Relaxed surfaces of Mn4Ni7Ge6 (Im-3m)

Miller indices refer to the conventional cell with roughly a = 7.6 Å. A slab's termination, or an adsorbate's site, needn't be the most stable one. Unless it was free, the lattice is the bulk crystal's, which may come from another functional.

A (111) slab (24 Ge, 16 Mn and 28 Ni atoms, net moment 0.4 μB), relaxed in RPBE with the first 34 atoms held:
68
Lattice="10.9658 0 0 5.4481 9.5167 0 0 0 22.3914" pbc="T T F"
Ge 5.483 1.208 9.381
Ge 3.772 4.158 9.381
Ge 7.172 4.158 9.381
Mn 2.741 1.589 9.65
Mn 8.224 1.589 9.65
Ni 12.328 3.969 9.65
Mn 5.466 6.348 9.65
Mn 10.948 6.348 9.65
Ni 13.69 6.342 9.646
Ni 9.569 8.727 9.65
Ni 12.306 8.73 9.646
Ni 9.591 3.966 9.654
Ni 8.207 6.354 9.654
Ge 10.966 1.971 9.918
Ge 7.159 8.537 9.918
Ge 14.725 8.537 9.918
Ni 5.483 3.179 10.77
Ge 10.966 4.387 11.621
Ge 9.255 7.337 11.621
Ge 12.655 7.337 11.621
Mn 0.017 0.01 11.89
Ni 2.759 0.004 11.886
Mn 5.5 0.01 11.89
Ni 8.242 0.016 11.894
Ni 1.374 2.392 11.886
Ni 9.604 2.389 11.89
Mn 2.741 4.768 11.89
Mn 8.224 4.768 11.89
Ni 4.108 7.145 11.894
Ni 6.845 7.148 11.89
Ge 3.794 2.2 12.159
Ge 7.193 2.2 12.159
Ge 5.483 5.15 12.159
Ni 10.966 6.358 13.011
Ge 1.791 1.038 7.027
Ge 9.179 1.036 7.037
Ge 5.459 7.451 7.037
Mn 5.484 3.179 7.345
Ni 4.105 0.842 7.498
Ni 6.865 0.842 7.493
Ni 2.77 3.144 7.498
Ni 8.175 3.135 7.487
Mn 10.971 3.065 7.495
Ge 12.657 5.358 7.538
Ni 4.141 5.539 7.493
Ni 6.782 5.537 7.487
Mn 8.11 7.999 7.495
Mn 13.797 7.999 7.499
Ge 10.938 8.322 7.538
Ge 9.231 5.352 7.554
Ni 0.008 0.004 8.411
Ni 4.218 0.82 14.048
Ni 6.781 0.814 14.038
Ge 1.848 1.071 14.027
Ge 9.147 1.072 14.047
Ni 2.807 3.253 14.048
Ni 8.172 3.251 14.041
Ni 4.075 5.481 14.038
Ni 6.881 5.477 14.041
Ge 5.475 7.406 14.047
Mn 10.96 3.247 14.065
Mn 8.263 7.899 14.065
Mn 13.6 7.885 14.059
Mn 5.48 3.177 14.185
Ge 9.211 5.341 14.491
Ge 12.717 5.333 14.486
Ge 10.947 8.387 14.486
Ni 0.02 0.012 14.853

A (111) slab (24 Ge, 16 Mn and 28 Ni atoms, net moment 0.6 μB), relaxed in RPBE with the first 34 atoms held:
68
Lattice="10.9658 0 0 5.4481 9.5167 0 0 0 22.3914" pbc="T T F"
Ge 1.791 1.038 5.777
Ge 9.179 1.036 5.787
Ge 5.459 7.451 5.787
Mn 5.484 3.179 6.095
Ni 4.105 0.842 6.248
Ni 6.865 0.842 6.243
Ni 2.77 3.144 6.248
Ni 8.175 3.135 6.237
Mn 10.971 3.065 6.245
Ni 4.141 5.539 6.243
Ni 6.782 5.537 6.237
Mn 8.11 7.999 6.245
Mn 13.797 7.999 6.249
Ge 9.231 5.352 6.304
Ge 12.657 5.358 6.288
Ge 10.938 8.322 6.288
Ni 0.008 0.004 7.161
Ge 5.483 1.208 8.131
Ge 3.772 4.158 8.131
Ge 7.172 4.158 8.131
Mn 2.741 1.589 8.4
Mn 8.224 1.589 8.4
Ni 9.591 3.966 8.404
Ni 12.328 3.969 8.4
Mn 5.466 6.348 8.4
Mn 10.948 6.348 8.4
Ni 13.69 6.342 8.396
Ni 8.207 6.354 8.404
Ni 9.569 8.727 8.4
Ni 12.306 8.73 8.396
Ge 10.966 1.971 8.668
Ge 7.159 8.537 8.668
Ge 14.725 8.537 8.668
Ni 5.483 3.179 9.52
Ge 10.969 4.405 10.387
Ge 9.273 7.33 10.387
Ge 12.632 7.324 10.382
Mn 8.258 4.788 10.593
Mn 13.678 4.795 10.605
Mn 10.957 9.488 10.605
Ni 2.718 0.008 10.661
Ni 8.278 0.019 10.659
Ni 9.619 2.349 10.657
Ni 1.357 2.355 10.661
Ni 4.129 7.175 10.659
Ni 6.818 7.181 10.657
Ge 3.768 2.185 10.848
Mn 0.017 0.01 10.949
Ge 7.206 2.196 10.858
Ge 5.486 5.162 10.858
Ni 10.958 6.353 11.903
Ni 4.229 0.833 12.761
Ni 6.776 0.827 12.753
Mn 5.479 3.176 12.839
Mn 10.962 3.24 12.815
Ni 2.824 3.256 12.761
Ni 8.162 3.251 12.755
Ni 4.084 5.47 12.753
Ni 6.877 5.468 12.755
Mn 8.257 7.903 12.815
Mn 13.616 7.895 12.808
Ge 1.879 1.09 12.859
Ge 9.123 1.086 12.868
Ge 5.475 7.377 12.868
Ge 9.179 5.322 13.256
Ge 12.749 5.32 13.25
Ge 10.952 8.421 13.25
Ni 0.023 0.013 13.617

A (111) slab with H added as an adsorbate (24 Ge, 1 H, 16 Mn and 28 Ni atoms, net moment 0.8 μB), relaxed in RPBE with the first 34 atoms held:
69
Lattice="10.9658 0 0 5.4481 9.5167 0 0 0 22.3914" pbc="T T F"
Ge 1.791 1.038 5.777
Ge 9.179 1.036 5.787
Ge 5.459 7.451 5.787
Mn 5.484 3.179 6.095
Ni 4.105 0.842 6.248
Ni 6.865 0.842 6.243
Ni 2.77 3.144 6.248
Ni 8.175 3.135 6.237
Mn 10.971 3.065 6.245
Ni 4.141 5.539 6.243
Ni 6.782 5.537 6.237
Mn 8.11 7.999 6.245
Mn 13.797 7.999 6.249
Ge 9.231 5.352 6.304
Ge 12.657 5.358 6.288
Ge 10.938 8.322 6.288
Ni 0.008 0.004 7.161
Ge 5.483 1.208 8.131
Ge 3.772 4.158 8.131
Ge 7.172 4.158 8.131
Mn 2.741 1.589 8.4
Mn 8.224 1.589 8.4
Ni 9.591 3.966 8.404
Ni 12.328 3.969 8.4
Mn 5.466 6.348 8.4
Mn 10.948 6.348 8.4
Ni 13.69 6.342 8.396
Ni 8.207 6.354 8.404
Ni 9.569 8.727 8.4
Ni 12.306 8.73 8.396
Ge 10.966 1.971 8.668
Ge 7.159 8.537 8.668
Ge 14.725 8.537 8.668
Ni 5.483 3.179 9.52
Ge 10.959 4.408 10.391
Ge 9.27 7.321 10.391
Ge 12.643 7.33 10.364
Mn 8.229 4.771 10.567
Mn 13.66 4.8 10.613
Mn 10.953 9.47 10.613
Ni 8.282 0.015 10.659
Ni 9.612 2.359 10.672
Ni 12.307 2.353 10.664
Ni 4.128 7.179 10.659
Ni 6.822 7.17 10.672
Ni 8.157 9.512 10.664
Ge 3.741 2.169 10.828
Ge 7.221 2.179 10.847
Ge 5.478 5.184 10.847
Mn 0.01 0.006 10.955
Ni 11 6.378 11.878
Ni 6.757 0.816 12.746
Mn 5.423 3.144 12.664
Ni 4.065 5.458 12.746
Ni 4.209 0.821 12.756
Ni 2.804 3.244 12.756
Ni 8.14 3.247 12.806
Mn 10.946 3.214 12.823
Ni 6.862 5.451 12.806
Mn 8.227 7.903 12.823
Mn 13.581 7.874 12.794
Ge 1.863 1.08 12.867
Ge 9.102 1.074 12.872
Ge 5.454 7.365 12.872
Ge 9.223 5.348 13.186
Ge 12.735 5.303 13.264
Ge 10.929 8.417 13.264
Ni 0.006 0.004 13.616
H 6.842 3.967 13.604

A (111) slab with H added as an adsorbate (24 Ge, 1 H, 16 Mn and 28 Ni atoms, net moment 0.2 μB), relaxed in RPBE with the first 34 atoms held:
69
Lattice="10.9658 0 0 5.4481 9.5167 0 0 0 22.3914" pbc="T T F"
Ni 0.02 0.012 6.288
Ge 9.211 5.341 6.65
Ge 12.717 5.333 6.655
Ge 10.947 8.387 6.655
Mn 5.48 3.177 6.957
Ni 4.218 0.82 7.093
Ni 6.781 0.814 7.103
Ge 1.848 1.071 7.115
Ge 9.147 1.072 7.094
Mn 10.96 3.247 7.076
Ni 2.807 3.253 7.093
Ni 8.172 3.251 7.101
Ni 4.075 5.481 7.103
Ni 6.881 5.477 7.101
Ge 5.475 7.406 7.094
Mn 8.263 7.899 7.076
Mn 13.6 7.885 7.082
Ni 10.966 6.358 8.131
Ge 3.794 2.2 8.982
Ge 7.193 2.2 8.982
Ge 5.483 5.15 8.982
Ni 8.242 0.016 9.247
Ni 4.108 7.145 9.247
Mn 0.017 0.01 9.251
Ni 2.759 0.004 9.255
Mn 5.5 0.01 9.251
Ni 1.374 2.392 9.255
Ni 9.604 2.389 9.251
Mn 2.741 4.768 9.251
Mn 8.224 4.768 9.251
Ni 6.845 7.148 9.251
Ge 10.966 4.387 9.52
Ge 9.255 7.337 9.52
Ge 12.655 7.337 9.52
Ni 5.487 3.18 10.402
Ge 10.968 1.941 11.227
Ge 7.138 8.547 11.21
Ge 14.764 8.556 11.222
Mn 2.728 1.588 11.448
Mn 8.238 1.575 11.453
Ni 9.604 3.983 11.511
Ni 12.293 4.009 11.503
Mn 5.458 6.362 11.477
Ni 8.241 6.361 11.498
Ni 13.646 6.361 11.506
Ni 9.585 8.694 11.495
Ni 12.302 8.711 11.514
Ge 5.482 1.162 11.726
Ge 3.723 4.186 11.715
Ge 7.223 4.189 11.727
Mn 10.926 6.351 11.933
Ni 5.494 9.504 12.735
Ni 4.075 0.853 13.616
Mn 10.951 3.105 13.646
Ni 2.761 3.15 13.623
Mn 5.425 3.22 13.556
Ni 4.136 5.546 13.626
Ni 6.752 5.555 13.635
Mn 8.101 8.004 13.63
Mn 13.766 8.005 13.639
Ni 6.861 0.886 13.68
Ni 8.146 3.124 13.693
Ge 9.166 5.329 13.653
Ge 12.694 5.344 13.676
Ge 10.935 8.395 13.667
Ge 9.219 1.017 14.056
Ge 1.78 1.064 14.106
Ge 5.429 7.455 14.11
H 6.838 2.378 14.475

A (111) slab with H added as an adsorbate (24 Ge, 1 H, 16 Mn and 28 Ni atoms, net moment 0.1 μB), relaxed in RPBE with the first 34 atoms held:
69
Lattice="10.9658 0 0 5.4481 9.5167 0 0 0 22.3914" pbc="T T F"
Ni 0.02 0.012 6.288
Ge 9.211 5.341 6.65
Ge 12.717 5.333 6.655
Ge 10.947 8.387 6.655
Mn 5.48 3.177 6.957
Ni 4.218 0.82 7.093
Ni 6.781 0.814 7.103
Ge 1.848 1.071 7.115
Ge 9.147 1.072 7.094
Mn 10.96 3.247 7.076
Ni 2.807 3.253 7.093
Ni 8.172 3.251 7.101
Ni 4.075 5.481 7.103
Ni 6.881 5.477 7.101
Ge 5.475 7.406 7.094
Mn 8.263 7.899 7.076
Mn 13.6 7.885 7.082
Ni 10.966 6.358 8.131
Ge 3.794 2.2 8.982
Ge 7.193 2.2 8.982
Ge 5.483 5.15 8.982
Ni 8.242 0.016 9.247
Ni 4.108 7.145 9.247
Mn 0.017 0.01 9.251
Ni 2.759 0.004 9.255
Mn 5.5 0.01 9.251
Ni 1.374 2.392 9.255
Ni 9.604 2.389 9.251
Mn 2.741 4.768 9.251
Mn 8.224 4.768 9.251
Ni 6.845 7.148 9.251
Ge 10.966 4.387 9.52
Ge 9.255 7.337 9.52
Ge 12.655 7.337 9.52
Ni 5.486 3.18 10.387
Ge 10.97 1.932 11.222
Ge 7.131 8.568 11.228
Ge 14.761 8.572 11.226
Mn 2.776 1.608 11.447
Mn 8.209 1.587 11.474
Ni 9.612 3.989 11.502
Ni 12.314 3.997 11.498
Mn 5.457 6.391 11.48
Ni 8.238 6.36 11.5
Ni 13.659 6.354 11.502
Ni 9.585 8.701 11.515
Ni 12.297 8.704 11.519
Ge 5.486 1.162 11.694
Ge 3.756 4.181 11.735
Ge 7.204 4.185 11.731
Mn 10.941 6.324 11.693
Ni 0.011 0.011 12.785
Ni 2.766 3.15 13.627
Ni 8.183 3.134 13.635
Mn 10.972 3.051 13.625
Ge 9.199 5.343 13.64
Ge 12.685 5.35 13.649
Ni 4.15 5.54 13.632
Ni 6.769 5.541 13.636
Mn 8.11 7.99 13.644
Mn 13.791 7.989 13.642
Ge 10.942 8.269 13.623
Ni 4.178 0.842 13.686
Ni 6.79 0.854 13.699
Mn 5.487 3.217 13.689
Ge 1.84 1.032 14.077
Ge 9.136 1.028 14.083
Ge 5.455 7.447 14.119
H 5.478 1.475 14.567

A (111) slab with CH3 added as an adsorbate (1 C, 24 Ge, 3 H, 16 Mn and 28 Ni atoms, net moment 0.4 μB), relaxed in RPBE with the first 34 atoms held:
72
Lattice="10.9658 0 0 5.4481 9.5167 0 0 0 22.3914" pbc="T T F"
Ni 0.02 0.012 6.288
Ge 9.211 5.341 6.65
Ge 12.717 5.333 6.655
Ge 10.947 8.387 6.655
Mn 5.48 3.177 6.957
Ni 4.218 0.82 7.093
Ni 6.781 0.814 7.103
Ge 1.848 1.071 7.115
Ge 9.147 1.072 7.094
Mn 10.96 3.247 7.076
Ni 2.807 3.253 7.093
Ni 8.172 3.251 7.101
Ni 4.075 5.481 7.103
Ni 6.881 5.477 7.101
Ge 5.475 7.406 7.094
Mn 8.263 7.899 7.076
Mn 13.6 7.885 7.082
Ni 10.966 6.358 8.131
Ge 3.794 2.2 8.982
Ge 7.193 2.2 8.982
Ge 5.483 5.15 8.982
Ni 8.242 0.016 9.247
Ni 4.108 7.145 9.247
Mn 0.017 0.01 9.251
Ni 2.759 0.004 9.255
Mn 5.5 0.01 9.251
Ni 1.374 2.392 9.255
Ni 9.604 2.389 9.251
Mn 2.741 4.768 9.251
Mn 8.224 4.768 9.251
Ni 6.845 7.148 9.251
Ge 10.966 4.387 9.52
Ge 9.255 7.337 9.52
Ge 12.655 7.337 9.52
Ni 5.488 3.182 10.386
Ge 10.966 1.939 11.22
Ge 7.131 8.554 11.22
Ge 14.761 8.558 11.218
Mn 2.736 1.587 11.446
Mn 8.237 1.574 11.474
Ni 9.606 3.991 11.495
Ni 12.324 3.994 11.489
Ni 13.665 6.343 11.494
Mn 5.458 6.366 11.474
Ni 8.236 6.354 11.495
Ni 9.589 8.711 11.489
Ni 12.294 8.707 11.494
Ge 5.486 1.207 11.748
Ge 3.774 4.161 11.748
Ge 7.191 4.17 11.748
Mn 10.94 6.343 11.811
Ni 0.012 0.007 12.756
Ni 4.091 0.837 13.613
Ni 6.879 0.836 13.622
Ni 2.76 3.134 13.613
Ni 8.184 3.12 13.632
Mn 10.97 3.068 13.632
Ge 9.197 5.333 13.626
Ge 12.684 5.342 13.633
Ni 4.143 5.555 13.622
Ni 6.773 5.552 13.632
Mn 8.113 7.996 13.632
Mn 13.792 7.996 13.629
Ge 10.938 8.353 13.633
Mn 5.488 3.182 13.951
Ge 1.792 1.039 14.106
Ge 9.183 1.03 14.106
Ge 5.456 7.458 14.106
C 5.538 3.21 15.974
H 5.52 2.167 16.321
H 4.645 3.747 16.321
H 6.45 3.714 16.319

A (111) slab with CH3 added as an adsorbate (1 C, 24 Ge, 3 H, 16 Mn and 28 Ni atoms, net moment 1.4 μB), relaxed in RPBE with the first 34 atoms held:
72
Lattice="10.9658 0 0 5.4481 9.5167 0 0 0 22.3914" pbc="T T F"
Ge 1.791 1.038 5.777
Ge 9.179 1.036 5.787
Ge 5.459 7.451 5.787
Mn 5.484 3.179 6.095
Ni 4.105 0.842 6.248
Ni 6.865 0.842 6.243
Ni 2.77 3.144 6.248
Ni 8.175 3.135 6.237
Mn 10.971 3.065 6.245
Ni 4.141 5.539 6.243
Ni 6.782 5.537 6.237
Mn 8.11 7.999 6.245
Mn 13.797 7.999 6.249
Ge 9.231 5.352 6.304
Ge 12.657 5.358 6.288
Ge 10.938 8.322 6.288
Ni 0.008 0.004 7.161
Ge 5.483 1.208 8.131
Ge 3.772 4.158 8.131
Ge 7.172 4.158 8.131
Mn 2.741 1.589 8.4
Mn 8.224 1.589 8.4
Ni 9.591 3.966 8.404
Ni 12.328 3.969 8.4
Mn 5.466 6.348 8.4
Mn 10.948 6.348 8.4
Ni 13.69 6.342 8.396
Ni 8.207 6.354 8.404
Ni 9.569 8.727 8.4
Ni 12.306 8.73 8.396
Ge 10.966 1.971 8.668
Ge 7.159 8.537 8.668
Ge 14.725 8.537 8.668
Ni 5.483 3.179 9.52
Ge 10.97 4.403 10.382
Ge 9.272 7.333 10.382
Ge 12.632 7.324 10.382
Mn 8.265 4.792 10.593
Mn 13.681 4.793 10.602
Mn 10.957 9.493 10.602
Ni 2.721 0.012 10.658
Ni 8.273 0.023 10.654
Ni 1.362 2.356 10.658
Ni 9.611 2.351 10.652
Ni 4.13 7.169 10.654
Ni 6.816 7.173 10.652
Mn 0.015 0.009 10.935
Ge 3.782 2.193 10.865
Ge 7.188 2.207 10.873
Ge 5.486 5.142 10.873
Ni 10.952 6.349 11.891
Ni 6.779 0.814 12.744
Ni 8.174 3.256 12.746
Ni 4.075 5.479 12.744
Ni 6.887 5.476 12.746
Ni 4.227 0.819 12.754
Ge 1.873 1.086 12.84
Ge 9.129 1.086 12.848
Ni 2.811 3.262 12.755
Mn 10.961 3.251 12.81
Ge 5.478 7.383 12.847
Mn 8.266 7.898 12.81
Mn 13.621 7.898 12.806
Mn 5.476 3.175 13.083
Ge 12.74 5.332 13.248
Ge 10.956 8.407 13.247
Ge 9.186 5.326 13.264
Ni 0.021 0.012 13.61
C 5.426 3.148 15.106
H 4.467 2.74 15.449
H 6.259 2.52 15.451
H 5.552 4.183 15.452

A (111) slab with CH3 added as an adsorbate (1 C, 24 Ge, 3 H, 16 Mn and 28 Ni atoms, net moment 0.2 μB), relaxed in RPBE with the first 34 atoms held:
72
Lattice="10.9658 0 0 5.4481 9.5167 0 0 0 22.3914" pbc="T T F"
Ni 0.02 0.012 6.288
Ge 9.211 5.341 6.65
Ge 12.717 5.333 6.655
Ge 10.947 8.387 6.655
Mn 5.48 3.177 6.957
Ni 4.218 0.82 7.093
Ni 6.781 0.814 7.103
Ge 1.848 1.071 7.115
Ge 9.147 1.072 7.094
Mn 10.96 3.247 7.076
Ni 2.807 3.253 7.093
Ni 8.172 3.251 7.101
Ni 4.075 5.481 7.103
Ni 6.881 5.477 7.101
Ge 5.475 7.406 7.094
Mn 8.263 7.899 7.076
Mn 13.6 7.885 7.082
Ni 10.966 6.358 8.131
Ge 3.794 2.2 8.982
Ge 7.193 2.2 8.982
Ge 5.483 5.15 8.982
Ni 8.242 0.016 9.247
Ni 4.108 7.145 9.247
Mn 0.017 0.01 9.251
Ni 2.759 0.004 9.255
Mn 5.5 0.01 9.251
Ni 1.374 2.392 9.255
Ni 9.604 2.389 9.251
Mn 2.741 4.768 9.251
Mn 8.224 4.768 9.251
Ni 6.845 7.148 9.251
Ge 10.966 4.387 9.52
Ge 9.255 7.337 9.52
Ge 12.655 7.337 9.52
Ni 5.472 3.191 10.393
Ge 10.994 1.939 11.213
Ge 14.777 8.529 11.212
Ge 7.123 8.556 11.235
Mn 2.782 1.623 11.449
Mn 8.32 1.524 11.509
Ni 9.618 3.986 11.5
Ni 12.314 3.997 11.528
Mn 5.449 6.297 11.469
Ni 13.664 6.342 11.529
Ni 8.236 6.355 11.493
Ni 9.587 8.7 11.489
Ni 12.306 8.696 11.501
Mn 10.917 6.358 11.626
Ge 5.513 1.181 11.72
Ge 3.724 4.183 11.737
Ge 7.225 4.152 11.72
Ni 10.943 0.026 12.748
Ni 4.106 0.811 13.598
Ni 6.863 0.855 13.63
Mn 10.955 3.022 13.639
Ni 8.161 3.121 13.639
Mn 5.483 3.179 13.624
Ge 9.231 5.313 13.634
Ge 12.58 5.409 13.6
Ni 6.804 5.556 13.606
Mn 8.168 7.961 13.633
Mn 13.817 8.025 13.636
Ge 10.97 8.338 13.637
Ni 2.812 3.216 13.751
Ni 4.111 5.453 13.756
Ge 1.804 1.038 14.033
Ge 5.46 7.441 14.039
Ge 9.161 1.035 14.163
C 4.07 3.996 15.37
H 3.186 3.48 15.802
H 4.957 3.481 15.788
H 4.065 5.01 15.822

A (111) slab (24 Ge, 16 Mn and 28 Ni atoms, net moment 0.3 μB), relaxed in RPBE with the first 34 atoms held:
68
Lattice="10.9658 0 0 5.4481 9.5167 0 0 0 22.3914" pbc="T T F"
Ni 0.02 0.012 6.288
Ge 9.211 5.341 6.65
Ge 12.717 5.333 6.655
Ge 10.947 8.387 6.655
Mn 5.48 3.177 6.957
Ni 4.218 0.82 7.093
Ni 6.781 0.814 7.103
Ge 1.848 1.071 7.115
Ge 9.147 1.072 7.094
Mn 10.96 3.247 7.076
Ni 2.807 3.253 7.093
Ni 8.172 3.251 7.101
Ni 4.075 5.481 7.103
Ni 6.881 5.477 7.101
Ge 5.475 7.406 7.094
Mn 8.263 7.899 7.076
Mn 13.6 7.885 7.082
Ni 10.966 6.358 8.131
Ge 3.794 2.2 8.982
Ge 7.193 2.2 8.982
Ge 5.483 5.15 8.982
Ni 8.242 0.016 9.247
Ni 4.108 7.145 9.247
Mn 0.017 0.01 9.251
Ni 2.759 0.004 9.255
Mn 5.5 0.01 9.251
Ni 1.374 2.392 9.255
Ni 9.604 2.389 9.251
Mn 2.741 4.768 9.251
Mn 8.224 4.768 9.251
Ni 6.845 7.148 9.251
Ge 10.966 4.387 9.52
Ge 9.255 7.337 9.52
Ge 12.655 7.337 9.52
Ni 5.487 3.181 10.381
Ge 10.968 1.938 11.225
Ge 7.13 8.554 11.225
Ge 14.762 8.556 11.222
Mn 2.736 1.585 11.45
Mn 8.244 1.569 11.479
Ni 9.612 3.994 11.503
Ni 12.314 4 11.499
Ni 13.659 6.345 11.502
Mn 5.459 6.367 11.476
Ni 8.241 6.356 11.503
Ni 9.589 8.7 11.498
Ni 12.294 8.7 11.502
Ge 5.486 1.189 11.734
Ge 3.757 4.168 11.733
Ge 7.204 4.174 11.732
Mn 10.941 6.342 11.785
Ni 0.009 0.006 12.772
Ni 6.866 0.849 13.632
Ni 4.104 0.851 13.623
Ni 2.779 3.14 13.625
Ni 8.168 3.125 13.639
Mn 10.97 3.065 13.638
Ge 9.192 5.329 13.642
Ni 4.149 5.534 13.632
Ni 6.771 5.535 13.638
Mn 8.111 7.999 13.638
Mn 13.79 7.997 13.635
Mn 5.486 3.181 13.728
Ge 12.692 5.338 13.652
Ge 10.938 8.362 13.65
Ge 1.801 1.045 14.107
Ge 9.171 1.036 14.115
Ge 5.455 7.443 14.11
